Relaxed structures from a DFT study of interstitial H in amorphous In-Ga-Zn oxide (In:Ga:Zn = 1:1:4)

They can include metastable forms and reference structures, such as a clean host or a free molecule. Learned potentials proposed many of the starting structures, and made any amorphous part.

A periodic cell (Ga12HIn12O84Zn48, charge +1), relaxed in r2SCAN:
157
Lattice="12.4607 0 0 0 12.4607 0 0 0 12.4607" pbc="T T T"
O 2.001 2.346 0.046
O 10.728 6.432 0.003
Zn 11.285 8.267 0.007
Zn 3.817 3.168 0.078
O 7.642 7.953 0.067
O 2.553 10.072 0.097
Zn 9.419 10.416 0.085
Zn 5.88 12.079 0.069
Zn 2.366 0.467 0.153
In 2.24 8.116 0.152
O 7.888 11.622 0.31
Zn 1.186 5.629 0.417
Zn 7.588 6.021 0.4
Zn 6.933 2.83 0.501
O 11.454 1.53 0.598
O 3.181 4.944 0.732
O 4.159 0.057 0.822
Ga 4.414 6.214 0.997
O 0.601 7.409 1.167
In 0.214 3.019 1.289
O 8.514 1.984 1.428
O 5.542 9.874 1.383
Ga 11.797 12.402 1.399
O 5.276 2.97 1.514
Zn 3.787 10.705 1.503
O 1.15 12.022 1.529
O 10.168 9.247 1.551
O 10.604 3.959 1.679
Ga 10.524 5.835 1.729
O 6.022 6.329 1.762
Zn 8.498 8.316 1.812
O 8.793 6.357 1.981
O 3.451 7.628 1.958
Zn 8.117 0.185 2.053
Zn 4.676 1.211 2.289
O 1.009 4.661 2.375
Zn 2.827 3.983 2.51
Zn 5.462 8.286 2.544
H 2.854 7.525 2.727
O 3.063 2.081 2.932
O 6.238 0.269 3.085
In 9.31 3.004 3.103
Zn 0.488 7.688 3.114
O 11.339 12.002 3.099
Zn 7.321 6.068 3.215
O 7.294 8.782 3.245
O 3.069 10.541 3.23
Ga 1.307 11.048 3.166
Zn 5.728 3.725 3.346
Zn 6.733 10.707 3.295
O 11.331 6.44 3.404
O 0.211 9.598 3.363
O 8.657 11.305 3.43
O 0.145 2.376 3.483
In 10.568 10.085 3.474
O 7.6 4.136 3.563
O 4.077 4.751 3.726
In 12.285 4.565 4.145
Ga 1.791 1.717 4.154
O 1.937 6.97 4.303
O 5.09 7.457 4.28
Zn 11.531 0.924 4.4
Ga 3.679 6.369 4.494
O 1.39 12.402 4.54
O 9.572 1.46 4.557
O 10.332 4.043 4.724
Zn 3.95 10.96 4.839
Zn 5.878 1.101 4.855
O 8.107 6.672 4.888
Zn 10.096 7.045 4.966
O 5.844 10.285 5.054
Zn 8.647 12.283 5.125
O 5.601 2.968 5.224
Zn 8.505 4.824 5.299
In 6.685 8.311 5.288
O 10.547 8.925 5.259
O 2.15 2.694 5.661
Zn 3.804 3.658 5.667
O 4.379 0.224 5.82
O 0.398 4.946 6.143
O 3.45 5.651 6.23
Zn 1.544 6.487 6.228
O 2.669 10.471 6.237
O 7.16 0.515 6.333
O 11.917 1.334 6.27
Ga 1.435 11.841 6.341
In 10.118 2.537 6.404
Zn 5.877 11.524 6.57
Zn 12.152 9.116 6.702
O 12.348 10.989 6.65
O 9.381 11.404 6.728
O 8.44 3.661 6.762
Zn 9.412 9.504 6.849
O 10.006 6.332 6.851
O 6.407 5.478 7.133
O 7.761 8.467 7.088
In 6.484 3.319 7.195
O 4.893 7.99 7.204
In 0.826 2.702 7.296
Ga 4.777 6.182 7.419
Zn 3.831 1.118 7.481
Zn 11.483 5.27 7.526
Zn 8.069 6.408 7.499
O 1.274 8.003 7.454
Zn 11.066 12.186 7.523
In 3.261 9.196 7.647
O 1.877 0.628 7.689
O 4.353 3.088 7.651
Zn 8.285 0.125 7.953
O 11.372 3.424 7.997
O 5.185 10.528 8.089
O 9.798 1.304 8.151
O 10.804 8.909 8.181
Zn 6.322 8.899 8.327
Zn 10.229 7.181 8.736
O 1.802 3.472 9.028
O 4.005 5.704 9.017
O 4.951 0.775 9.121
Ga 3.558 3.907 9.132
O 6.989 3.118 9.238
Zn 0.922 0.182 9.345
O 11.854 6.238 9.327
O 11.645 11.65 9.401
Ga 10.56 2.41 9.485
O 8.618 6.335 9.459
Ga 5.725 11.608 9.483
O 7.532 11.804 9.514
In 0.9 7.681 9.587
O 2.931 8.871 9.671
Zn 11.044 9.909 9.851
O 12.268 1.721 10.043
Ga 5.733 2.143 10.14
O 6.545 8.41 10.085
Zn 8.167 4.454 10.162
Zn 3.763 7.019 10.32
O 10.025 3.829 10.602
Zn 8.359 7.909 10.649
O 4.33 3.228 10.674
Zn 3.206 10.544 10.736
Zn 1.086 2.998 10.793
O 9.648 1.335 10.949
O 1.876 11.973 10.886
Zn 11.243 0.276 11.045
Zn 11.267 5.277 10.986
O 0.111 9.015 11.042
Zn 8.114 0.294 11.101
O 1.935 6.666 11.117
O 9.784 9.164 11.097
O 5.124 10.865 11.072
O 6.466 1.345 11.643
In 5.928 9.011 11.947
Zn 0.702 10.694 11.91
O 0.197 4.272 11.965
O 7.546 4.378 12.014
O 4.424 7.476 12.056
Zn 9.832 2.701 12.42
O 11.32 11.318 12.421

A periodic cell (Ga12HIn12O84Zn48, charge +1), relaxed in HSE06:
157
Lattice="12.4607 0 0 0 12.4607 0 0 0 12.4607" pbc="T T T"
O 10.761 6.427 0.015
O 2.001 2.342 0.062
Zn 3.816 3.173 0.072
O 7.625 7.951 0.057
O 2.541 10.051 0.095
Zn 9.423 10.435 0.089
Zn 5.872 12.081 0.053
Zn 2.361 0.46 0.158
In 2.261 8.101 0.164
O 7.889 11.64 0.312
Zn 1.184 5.624 0.429
Zn 7.579 6.02 0.405
Zn 6.927 2.836 0.501
O 11.464 1.537 0.619
O 3.188 4.943 0.743
O 4.156 0.048 0.824
Ga 4.418 6.21 1
O 0.634 7.404 1.17
In 0.218 3.022 1.296
O 8.517 2.002 1.435
O 5.527 9.851 1.36
Ga 11.806 12.403 1.398
O 5.272 2.964 1.52
Zn 3.783 10.694 1.5
O 1.149 12.018 1.534
O 10.16 9.259 1.553
O 10.614 3.965 1.705
Ga 10.533 5.837 1.735
O 6.022 6.321 1.764
Zn 8.495 8.314 1.792
O 8.802 6.36 1.967
O 3.464 7.617 1.964
Zn 8.102 0.199 2.056
Zn 4.664 1.206 2.284
O 1.008 4.645 2.386
Zn 2.833 3.983 2.522
Zn 5.477 8.278 2.539
H 2.869 7.503 2.731
O 3.07 2.087 2.97
O 6.236 0.277 3.094
In 9.308 3.012 3.107
Zn 0.504 7.697 3.109
O 11.339 12.002 3.092
Zn 7.342 6.065 3.21
O 7.301 8.79 3.235
O 3.063 10.554 3.227
Ga 1.305 11.053 3.169
Zn 6.749 10.718 3.318
Zn 5.726 3.718 3.358
O 11.34 6.44 3.401
O 0.206 9.608 3.361
O 8.667 11.313 3.432
O 0.152 2.378 3.49
In 10.573 10.091 3.464
O 7.602 4.137 3.56
O 4.08 4.753 3.737
In 12.269 4.561 4.134
Ga 1.787 1.72 4.173
O 1.99 7.018 4.287
O 5.127 7.441 4.285
Zn 11.527 0.934 4.391
Ga 3.708 6.373 4.498
O 1.391 12.403 4.547
O 9.577 1.473 4.554
O 10.332 4.037 4.723
Zn 3.944 10.941 4.844
Zn 5.877 1.097 4.88
O 8.122 6.671 4.885
Zn 10.107 7.051 4.973
O 5.84 10.265 5.049
Zn 8.66 12.29 5.126
O 5.597 2.966 5.237
O 10.538 8.938 5.243
Zn 8.51 4.818 5.296
In 6.714 8.311 5.26
O 2.131 2.696 5.684
Zn 3.793 3.658 5.672
O 4.375 0.211 5.827
O 0.386 5.008 6.092
O 3.457 5.658 6.227
Zn 1.56 6.516 6.195
O 7.16 0.477 6.323
O 11.906 1.328 6.273
O 2.673 10.466 6.256
Ga 1.441 11.834 6.34
In 10.118 2.541 6.403
Zn 5.865 11.502 6.564
O 8.425 3.636 6.74
Zn 12.146 9.123 6.717
O 12.363 10.987 6.664
O 9.39 11.409 6.732
Zn 9.409 9.509 6.841
O 10.002 6.32 6.853
O 6.402 5.493 7.141
O 7.744 8.476 7.068
In 6.474 3.352 7.198
O 4.854 7.985 7.238
In 0.824 2.653 7.319
Ga 4.767 6.181 7.429
Zn 3.835 1.109 7.487
Zn 11.508 5.266 7.507
Zn 8.065 6.43 7.504
O 1.27 8.003 7.468
Zn 11.067 12.189 7.515
O 1.873 0.615 7.694
O 4.356 3.087 7.654
In 3.24 9.188 7.657
Zn 8.29 0.135 7.945
O 11.39 3.419 7.978
O 9.794 1.325 8.149
O 5.18 10.533 8.097
O 10.786 8.906 8.176
Zn 6.3 8.897 8.313
Zn 10.244 7.162 8.724
O 1.806 3.446 9.028
O 4.002 5.69 9.021
O 4.952 0.772 9.126
Ga 3.554 3.897 9.129
O 6.972 3.129 9.228
O 11.866 6.235 9.323
Zn 0.919 0.164 9.352
O 11.636 11.65 9.397
Ga 10.564 2.413 9.48
O 8.618 6.354 9.459
Ga 5.729 11.607 9.482
O 7.527 11.826 9.51
In 0.898 7.678 9.594
O 2.917 8.872 9.669
Zn 11.034 9.905 9.839
O 12.267 1.719 10.034
Ga 5.729 2.145 10.131
O 6.542 8.445 10.081
Zn 8.163 4.458 10.165
Zn 3.747 7.014 10.316
O 10.026 3.827 10.59
Zn 8.343 7.929 10.642
O 4.324 3.22 10.668
Zn 3.208 10.537 10.745
Zn 1.084 2.986 10.802
O 9.652 1.337 10.949
O 1.871 11.961 10.893
Zn 11.238 0.273 11.032
Zn 11.274 5.268 10.988
O 0.09 9.011 11.017
Zn 8.105 0.312 11.1
O 1.931 6.681 11.12
O 9.775 9.177 11.102
O 5.125 10.863 11.066
O 6.458 1.353 11.637
In 5.915 9 11.939
Zn 0.698 10.675 11.902
O 0.202 4.265 11.974
O 7.528 4.385 12.007
O 4.425 7.46 12.053
Zn 9.844 2.68 12.427
Zn 11.255 8.273 12.438
O 11.329 11.33 12.418

A periodic cell (Ga12HIn12O84Zn48, charge +1), relaxed in r2SCAN:
157
Lattice="12.4607 0 0 0 12.4607 0 0 0 12.4607" pbc="T T T"
Zn 3.971 3 0.037
O 11.331 11.255 0.013
Zn 2.326 0.443 0.11
O 7.599 7.842 0.099
O 2.553 9.857 0.085
Zn 9.463 10.441 0.078
Zn 5.874 12.034 0.064
O 7.912 11.597 0.343
Zn 7.698 5.871 0.421
O 11.599 1.464 0.538
Zn 6.974 2.744 0.526
O 3.394 4.821 0.622
In 2.192 7.928 0.57
O 4.142 0.08 0.785
Ga 4.555 6.171 1.055
O 0.248 8.152 1.214
In 0.167 3.067 1.251
O 5.445 9.906 1.332
Zn 3.679 10.759 1.41
Ga 11.857 12.372 1.422
O 8.557 1.939 1.473
O 5.334 2.863 1.507
O 1.194 11.897 1.548
O 10.592 3.968 1.57
O 6.148 5.767 1.744
Ga 10.599 5.856 1.69
H 10.849 8.943 1.673
Zn 8.337 8.311 1.851
O 10.015 9.412 1.879
O 8.878 6.411 1.963
Zn 8.131 0.17 2.1
O 3.479 7.289 2.129
O 1.034 4.713 2.219
Zn 4.683 1.163 2.311
Zn 2.823 3.94 2.398
Zn 5.054 8.601 2.704
O 3.063 2.056 2.877
O 6.231 0.238 3.123
In 9.366 3.034 3.087
O 11.272 12.144 3.107
Zn 5.763 3.877 3.225
Zn 7.379 6.112 3.192
Zn 0.394 7.843 3.178
O 7.095 8.781 3.227
O 3.13 10.447 3.216
Ga 1.372 11.024 3.233
O 11.316 6.491 3.369
Zn 6.741 10.731 3.422
O 0.215 2.468 3.485
O 7.677 4.159 3.564
O 4.01 4.787 3.638
O 0.163 9.73 3.647
O 8.629 11.358 3.569
In 10.551 10.326 3.812
In 12.434 4.726 4.117
Ga 3.431 6.494 4.099
Ga 1.836 1.746 4.156
O 1.596 6.765 4.304
O 4.846 7.623 4.334
Zn 11.557 1.07 4.384
O 1.446 12.42 4.534
O 9.581 1.537 4.599
O 10.436 4.104 4.674
Zn 5.837 1.186 4.837
Zn 3.955 11.004 4.849
O 8.079 6.713 4.877
Zn 10.078 7.069 4.953
O 5.618 3.059 5.13
O 5.836 10.309 5.142
Zn 8.568 4.847 5.248
Zn 8.582 12.441 5.206
In 6.558 8.271 5.316
O 10.505 8.93 5.353
Zn 3.822 3.799 5.547
O 2.276 2.639 5.689
O 4.379 0.259 5.799
O 3.438 5.736 6.071
O 0.463 4.856 6.19
O 2.641 10.496 6.212
O 11.953 1.363 6.26
Zn 1.585 6.444 6.282
Ga 1.399 11.867 6.343
O 7.109 0.661 6.404
In 10.17 2.625 6.402
O 12.301 11.017 6.648
Zn 5.868 11.609 6.609
Zn 12.124 9.13 6.731
O 9.322 11.436 6.737
O 8.484 3.753 6.769
O 10.023 6.33 6.833
Zn 9.325 9.531 6.901
In 6.512 3.331 7.12
O 6.372 5.493 7.139
O 7.727 8.439 7.079
O 4.934 8.006 7.192
In 0.872 2.738 7.261
Ga 4.715 6.192 7.318
Zn 3.793 1.193 7.436
O 1.281 8.031 7.405
Zn 11.512 5.274 7.499
Zn 8.056 6.398 7.484
Zn 11.028 12.222 7.526
O 4.399 3.132 7.602
In 3.304 9.219 7.587
O 1.867 0.604 7.717
Zn 8.262 0.19 8.001
O 11.423 3.432 8
O 9.796 1.343 8.121
O 5.192 10.54 8.091
O 10.731 8.93 8.187
Zn 6.328 8.903 8.348
Zn 10.249 7.168 8.71
O 1.873 3.446 9.01
O 3.907 5.773 8.956
O 4.955 0.783 9.079
Ga 3.62 3.933 9.09
O 7.037 3.107 9.187
O 11.931 6.279 9.283
Zn 0.89 0.072 9.351
O 11.536 11.699 9.426
Ga 10.607 2.388 9.462
O 8.634 6.336 9.456
In 1.012 7.701 9.523
Ga 5.701 11.613 9.503
O 7.517 11.833 9.547
O 2.99 8.805 9.604
Zn 10.994 9.942 9.822
O 12.29 1.665 10
Ga 5.782 2.125 10.082
Zn 8.222 4.422 10.074
O 6.624 8.49 10.113
Zn 3.81 7.038 10.364
O 10.085 3.866 10.465
O 4.424 3.264 10.625
Zn 1.173 2.823 10.722
Zn 8.374 7.866 10.699
O 0.113 9.079 10.782
Zn 3.172 10.418 10.758
Zn 11.352 5.247 10.884
O 1.832 11.859 10.924
O 9.658 1.399 10.99
Zn 8.148 0.309 11.133
Zn 11.266 0.326 11.144
O 5.088 10.842 11.07
O 1.945 6.774 11.238
O 9.84 9.098 11.197
O 6.46 1.316 11.622
O 0.231 4.169 11.815
In 5.913 8.976 11.97
Zn 0.711 10.526 12.015
O 7.897 4.184 12.058
O 4.508 7.39 12.092
Zn 11.461 8.099 12.069
Zn 9.677 2.921 12.334
Zn 1.701 5.182 12.287
O 2.084 2.334 12.444
O 10.812 6.365 12.397

A periodic cell (Ga12HIn12O84Zn48, charge +1), relaxed in HSE06:
157
Lattice="12.4607 0 0 0 12.4607 0 0 0 12.4607" pbc="T T T"
Zn 3.964 3.004 0.029
O 11.336 11.271 0.017
Zn 5.866 12.035 0.042
Zn 2.328 0.437 0.122
O 7.601 7.844 0.087
O 2.553 9.851 0.087
Zn 9.474 10.457 0.081
O 7.917 11.61 0.339
Zn 7.688 5.876 0.427
Zn 6.969 2.746 0.527
O 11.613 1.469 0.554
O 3.384 4.817 0.627
In 2.181 7.941 0.585
O 4.143 0.063 0.793
Ga 4.552 6.165 1.029
O 0.251 8.166 1.223
In 0.16 3.074 1.252
O 5.444 9.871 1.305
Zn 3.692 10.737 1.418
Ga 11.863 12.376 1.429
O 8.551 1.95 1.482
O 5.327 2.864 1.506
O 10.591 3.966 1.591
O 1.19 11.895 1.553
O 6.142 5.792 1.737
Ga 10.604 5.852 1.699
H 10.866 8.952 1.677
Zn 8.348 8.308 1.834
O 10.028 9.407 1.876
O 8.886 6.413 1.957
Zn 8.114 0.176 2.098
O 3.493 7.295 2.095
O 1.018 4.691 2.248
Zn 4.677 1.161 2.305
Zn 2.818 3.939 2.406
Zn 5.111 8.554 2.674
O 3.066 2.059 2.904
O 6.232 0.245 3.133
In 9.351 3.032 3.091
O 11.279 12.135 3.109
Zn 5.749 3.866 3.235
Zn 7.393 6.097 3.184
Zn 0.399 7.846 3.188
O 7.12 8.79 3.222
O 3.115 10.463 3.216
Ga 1.363 11.031 3.236
O 11.325 6.474 3.377
Zn 6.758 10.74 3.446
O 0.212 2.457 3.491
O 7.667 4.153 3.557
O 4.005 4.787 3.638
O 0.155 9.739 3.646
O 8.644 11.357 3.566
In 10.554 10.321 3.797
In 12.396 4.686 4.115
Ga 3.454 6.497 4.099
Ga 1.83 1.743 4.166
O 1.649 6.835 4.303
O 4.905 7.575 4.306
Zn 11.549 1.07 4.385
O 1.444 12.42 4.545
O 9.582 1.542 4.596
O 10.417 4.089 4.674
Zn 5.843 1.182 4.869
O 8.087 6.705 4.874
Zn 3.942 10.99 4.851
Zn 10.079 7.073 4.965
O 5.615 3.059 5.149
O 5.822 10.283 5.128
Zn 8.556 4.835 5.245
Zn 8.601 12.433 5.205
In 6.579 8.267 5.291
O 10.504 8.939 5.341
Zn 3.81 3.795 5.548
O 2.251 2.648 5.694
O 4.373 0.249 5.804
O 3.446 5.736 6.067
O 0.45 4.881 6.153
O 2.647 10.493 6.234
O 11.939 1.364 6.266
Zn 1.591 6.454 6.252
Ga 1.409 11.864 6.349
O 7.112 0.601 6.386
In 10.159 2.618 6.405
Zn 5.849 11.579 6.598
O 8.461 3.723 6.748
Zn 12.123 9.138 6.744
O 12.326 11.017 6.685
O 9.342 11.437 6.743
O 10.021 6.322 6.84
Zn 9.332 9.532 6.897
In 6.493 3.377 7.132
O 7.714 8.452 7.054
O 6.369 5.516 7.151
O 4.904 8.006 7.204
In 0.863 2.716 7.266
Ga 4.704 6.196 7.322
Zn 3.797 1.181 7.447
O 1.279 8.022 7.421
Zn 11.524 5.268 7.49
Zn 8.054 6.426 7.491
Zn 11.032 12.224 7.534
O 4.398 3.13 7.607
In 3.287 9.209 7.596
O 1.863 0.603 7.72
Zn 8.266 0.19 7.988
O 11.426 3.426 7.982
O 9.79 1.356 8.124
O 5.182 10.541 8.099
O 10.724 8.927 8.19
Zn 6.313 8.903 8.33
Zn 10.266 7.156 8.705
O 1.868 3.432 9.003
O 3.897 5.763 8.953
O 4.957 0.78 9.083
Ga 3.609 3.927 9.084
O 7.014 3.13 9.185
O 11.943 6.277 9.287
Zn 0.885 0.066 9.357
O 11.529 11.704 9.438
Ga 10.606 2.392 9.458
O 8.634 6.357 9.457
In 1.005 7.704 9.53
Ga 5.708 11.611 9.5
O 7.513 11.859 9.542
O 2.973 8.805 9.602
Zn 11.001 9.941 9.821
O 12.284 1.668 9.993
Ga 5.773 2.13 10.073
Zn 8.218 4.433 10.077
O 6.661 8.566 10.102
O 10.083 3.872 10.448
Zn 3.785 7.035 10.355
O 4.412 3.26 10.615
Zn 1.168 2.812 10.725
Zn 8.38 7.894 10.693
O 0.115 9.074 10.781
Zn 3.174 10.417 10.766
Zn 11.355 5.24 10.892
O 1.832 11.857 10.928
O 9.659 1.411 10.996
Zn 8.14 0.329 11.131
Zn 11.263 0.341 11.15
O 5.089 10.842 11.061
O 9.852 9.107 11.209
O 1.938 6.794 11.259
O 6.45 1.327 11.615
O 0.24 4.163 11.821
In 5.914 8.962 11.951
Zn 0.711 10.529 12.011
O 7.898 4.188 12.059
O 4.553 7.355 12.052
Zn 11.458 8.104 12.079
Zn 9.662 2.932 12.332
Zn 1.705 5.185 12.275
O 2.084 2.328 12.448
O 10.847 6.358 12.415

A periodic cell (Ga12HIn12O84Zn48, charge -1), relaxed in r2SCAN:
157
Lattice="12.4607 0 0 0 12.4607 0 0 0 12.4607" pbc="T T T"
Zn 3.802 3.141 0.013
Zn 9.389 10.407 0.021
Zn 5.857 12.103 0.026
Zn 2.302 0.466 0.126
O 10.748 6.444 0.051
O 7.574 7.802 0.062
O 2.524 9.976 0.139
Zn 1.248 5.634 0.348
Zn 11.467 8.217 0.279
O 7.836 11.641 0.284
Zn 7.677 5.863 0.444
Zn 6.898 2.793 0.494
In 2.493 8.009 0.502
O 11.458 1.515 0.57
O 3.198 4.901 0.687
O 4.121 0.08 0.766
Ga 4.517 6.08 1.123
In 0.153 3.04 1.243
O 0.657 7.412 1.236
O 8.473 1.974 1.444
O 5.462 9.891 1.395
Ga 11.787 12.405 1.393
O 5.24 2.91 1.457
O 10.117 9.227 1.478
Zn 3.724 10.79 1.495
O 1.136 11.972 1.523
O 10.556 3.947 1.611
O 6.135 5.687 1.752
Ga 10.528 5.819 1.768
Zn 8.445 8.288 1.771
Zn 8.052 0.196 2.021
O 8.807 6.357 2.035
O 3.594 7.307 2.227
Zn 4.653 1.198 2.277
O 0.981 4.639 2.321
Zn 2.792 3.912 2.423
Zn 5.199 8.441 2.702
O 3.008 2.018 2.865
O 6.175 0.249 3.075
In 9.322 2.983 3.089
O 11.316 12.011 3.092
Zn 5.756 3.851 3.219
Zn 0.541 7.684 3.184
O 7.169 8.691 3.17
O 3.047 10.467 3.233
Ga 1.276 11.011 3.171
Zn 7.285 6.147 3.26
O 0.149 9.585 3.305
Zn 6.707 10.675 3.259
O 11.329 6.423 3.417
In 10.5 10.104 3.392
O 8.589 11.324 3.368
O 0.152 2.378 3.489
O 7.649 4.131 3.573
O 4.009 4.719 3.647
Ga 1.786 1.695 4.146
In 12.369 4.626 4.173
Ga 3.534 6.444 4.172
O 5.107 7.369 4.335
Zn 11.527 0.936 4.393
O 1.719 6.748 4.391
O 1.406 12.366 4.533
O 9.576 1.458 4.561
O 10.389 4.033 4.695
Zn 5.849 1.138 4.83
Zn 10.079 7.051 4.945
Zn 3.897 10.958 4.865
O 8.065 6.64 4.959
O 10.024 8.947 4.981
O 5.808 10.266 5.01
Zn 8.637 12.276 5.086
O 5.613 3.01 5.157
Zn 8.536 4.789 5.252
In 6.68 8.31 5.315
Zn 3.814 3.735 5.557
O 2.241 2.606 5.667
O 4.369 0.218 5.804
O 3.511 5.657 6.096
O 0.461 4.814 6.211
O 7.141 0.514 6.281
O 11.934 1.335 6.259
Zn 1.642 6.366 6.337
O 2.656 10.462 6.301
In 10.147 2.565 6.391
Ga 1.409 11.836 6.351
Zn 5.876 11.515 6.535
O 12.294 10.986 6.578
O 9.368 11.444 6.704
O 8.456 3.675 6.758
O 10.078 6.345 6.837
Zn 9.494 9.524 6.756
In 6.475 3.369 7.14
O 7.778 8.499 7.108
O 6.415 5.501 7.17
O 4.945 8.022 7.157
In 0.85 2.724 7.26
Ga 4.761 6.213 7.327
Zn 3.789 1.158 7.434
Zn 8.103 6.44 7.42
Zn 0.114 9.371 7.514
Zn 11.04 12.202 7.517
O 4.366 3.103 7.623
Zn 11.555 5.304 7.581
O 1.518 7.83 7.561
O 1.846 0.607 7.713
In 3.298 9.165 7.71
Zn 8.273 0.156 7.912
O 11.395 3.436 7.982
O 9.79 1.338 8.135
O 5.24 10.529 8.076
O 10.762 8.964 8.165
Zn 6.345 8.875 8.359
Zn 10.258 7.22 8.722
O 1.827 3.489 9.001
O 3.995 5.765 8.971
H 0.921 9.759 8.967
O 4.898 0.783 9.103
Ga 3.578 3.966 9.085
O 6.987 3.143 9.2
O 11.919 6.348 9.347
Zn 0.865 0.103 9.363
O 8.626 6.351 9.414
O 11.53 11.694 9.425
Ga 10.588 2.434 9.459
Ga 5.703 11.628 9.472
O 7.499 11.906 9.492
In 0.984 7.83 9.747
O 3.155 8.836 9.757
Zn 10.904 9.938 9.903
O 12.278 1.719 10.032
Ga 5.724 2.152 10.079
Zn 8.216 4.453 10.062
O 6.336 8.244 10.101
Zn 3.893 7.042 10.377
O 10.094 3.927 10.471
O 4.357 3.278 10.628
Zn 8.237 7.874 10.601
Zn 1.087 3.011 10.75
Zn 3.197 10.491 10.79
O 9.37 9.392 10.873
O 1.829 11.897 10.922
O 9.615 1.456 10.96
Zn 11.305 5.367 10.968
Zn 8.128 0.329 11.092
Zn 11.204 0.357 11.102
O 5.141 10.856 11.07
O 2.01 6.789 11.247
O 12.315 9.01 11.162
O 6.439 1.361 11.596
O 0.207 4.299 11.919
Zn 0.663 10.6 11.945
O 7.878 4.198 12.038
In 5.919 8.985 11.984
O 4.514 7.381 12.195
Zn 9.654 2.936 12.342
O 11.263 11.335 12.425
O 1.979 2.34 12.456

A periodic cell (Ga12HIn12O84Zn48, charge -1), relaxed in HSE06:
157
Lattice="12.4607 0 0 0 12.4607 0 0 0 12.4607" pbc="T T T"
O 1.977 2.338 0.005
Zn 3.794 3.152 0.008
Zn 9.401 10.419 0.018
Zn 5.855 12.089 0.013
Zn 2.305 0.463 0.131
O 10.779 6.433 0.076
O 7.564 7.803 0.052
O 2.523 9.962 0.136
Zn 11.476 8.212 0.296
O 7.842 11.656 0.286
Zn 1.238 5.639 0.36
Zn 7.673 5.866 0.446
Zn 6.894 2.792 0.493
In 2.505 8.005 0.496
O 11.467 1.523 0.592
O 3.19 4.904 0.697
O 4.123 0.067 0.768
Ga 4.514 6.076 1.115
In 0.151 3.047 1.243
O 0.685 7.413 1.245
O 5.452 9.863 1.352
Ga 11.795 12.41 1.399
O 8.471 1.986 1.456
O 5.236 2.913 1.456
O 10.115 9.235 1.483
Zn 3.727 10.773 1.491
O 1.136 11.969 1.527
O 10.557 3.946 1.64
O 6.132 5.698 1.739
Ga 10.531 5.814 1.784
Zn 8.443 8.286 1.754
Zn 8.046 0.201 2.021
O 8.813 6.362 2.029
O 3.619 7.318 2.208
Zn 4.646 1.196 2.264
O 0.968 4.624 2.343
Zn 2.788 3.917 2.436
Zn 5.236 8.429 2.679
O 3.015 2.027 2.893
O 6.173 0.257 3.081
In 9.31 2.983 3.096
O 11.322 12.008 3.092
Zn 5.746 3.839 3.226
Zn 0.558 7.687 3.191
O 7.184 8.721 3.164
O 3.041 10.485 3.232
Ga 1.273 11.015 3.174
Zn 7.296 6.126 3.253
O 0.147 9.592 3.304
Zn 6.726 10.697 3.295
O 11.34 6.408 3.427
In 10.507 10.107 3.386
O 8.604 11.337 3.374
O 0.157 2.375 3.501
O 7.641 4.126 3.571
O 4.011 4.73 3.646
Ga 1.787 1.693 4.158
In 12.333 4.588 4.169
Ga 3.567 6.457 4.172
O 5.156 7.347 4.316
Zn 11.525 0.939 4.394
O 1.783 6.832 4.397
O 1.406 12.367 4.541
O 9.582 1.468 4.561
O 10.373 4.022 4.701
Zn 5.851 1.132 4.854
O 8.078 6.636 4.949
Zn 3.887 10.942 4.871
Zn 10.082 7.059 4.951
O 10.037 8.957 4.972
O 5.798 10.245 5.007
Zn 8.652 12.283 5.093
O 5.611 3.008 5.169
Zn 8.524 4.781 5.257
In 6.706 8.307 5.283
Zn 3.811 3.734 5.556
O 2.23 2.611 5.675
O 4.365 0.207 5.809
O 3.524 5.655 6.092
O 0.455 4.829 6.178
O 7.142 0.477 6.275
O 11.928 1.342 6.265
Zn 1.654 6.371 6.306
O 2.658 10.461 6.324
In 10.142 2.562 6.396
Ga 1.415 11.835 6.356
Zn 5.862 11.496 6.529
O 12.31 10.984 6.591
O 8.436 3.643 6.74
Zn 9.493 9.528 6.749
O 9.382 11.448 6.71
O 10.074 6.339 6.841
In 6.463 3.396 7.148
O 7.76 8.505 7.081
O 6.415 5.513 7.171
O 4.91 8.017 7.167
In 0.845 2.717 7.258
Ga 4.758 6.212 7.331
Zn 3.79 1.148 7.442
Zn 8.098 6.463 7.432
Zn 0.099 9.341 7.48
Zn 11.048 12.202 7.52
O 4.37 3.098 7.626
Zn 11.564 5.301 7.569
O 1.504 7.822 7.557
O 1.842 0.606 7.713
In 3.271 9.144 7.71
Zn 8.28 0.161 7.907
O 11.402 3.433 7.969
O 9.791 1.352 8.138
O 5.235 10.535 8.081
O 10.752 8.961 8.161
Zn 6.32 8.878 8.335
Zn 10.268 7.211 8.714
O 1.826 3.475 8.992
O 3.993 5.747 8.966
H 0.882 9.712 8.994
O 4.899 0.781 9.108
Ga 3.573 3.954 9.077
O 6.967 3.158 9.2
O 11.922 6.349 9.349
Zn 0.871 0.106 9.37
O 8.627 6.366 9.417
O 11.539 11.699 9.426
Ga 10.592 2.437 9.458
Ga 5.707 11.629 9.469
O 7.493 11.928 9.488
O 3.143 8.836 9.748
In 0.961 7.84 9.753
Zn 10.919 9.936 9.896
O 12.275 1.723 10.034
Ga 5.718 2.152 10.075
Zn 8.214 4.46 10.067
O 6.359 8.279 10.088
Zn 3.842 7.025 10.367
O 10.094 3.928 10.46
O 4.346 3.271 10.62
Zn 8.24 7.903 10.596
Zn 1.086 3.009 10.753
Zn 3.201 10.485 10.795
O 9.381 9.411 10.872
O 1.832 11.892 10.926
O 9.62 1.46 10.964
Zn 11.306 5.362 10.974
Zn 8.12 0.345 11.092
Zn 11.204 0.362 11.101
O 5.143 10.851 11.058
O 1.988 6.804 11.248
O 12.311 9.009 11.18
O 6.428 1.366 11.592
O 0.211 4.297 11.928
Zn 0.664 10.601 11.947
O 7.883 4.198 12.041
In 5.902 8.961 11.962
O 4.507 7.357 12.17
Zn 9.645 2.933 12.346
O 11.271 11.352 12.43
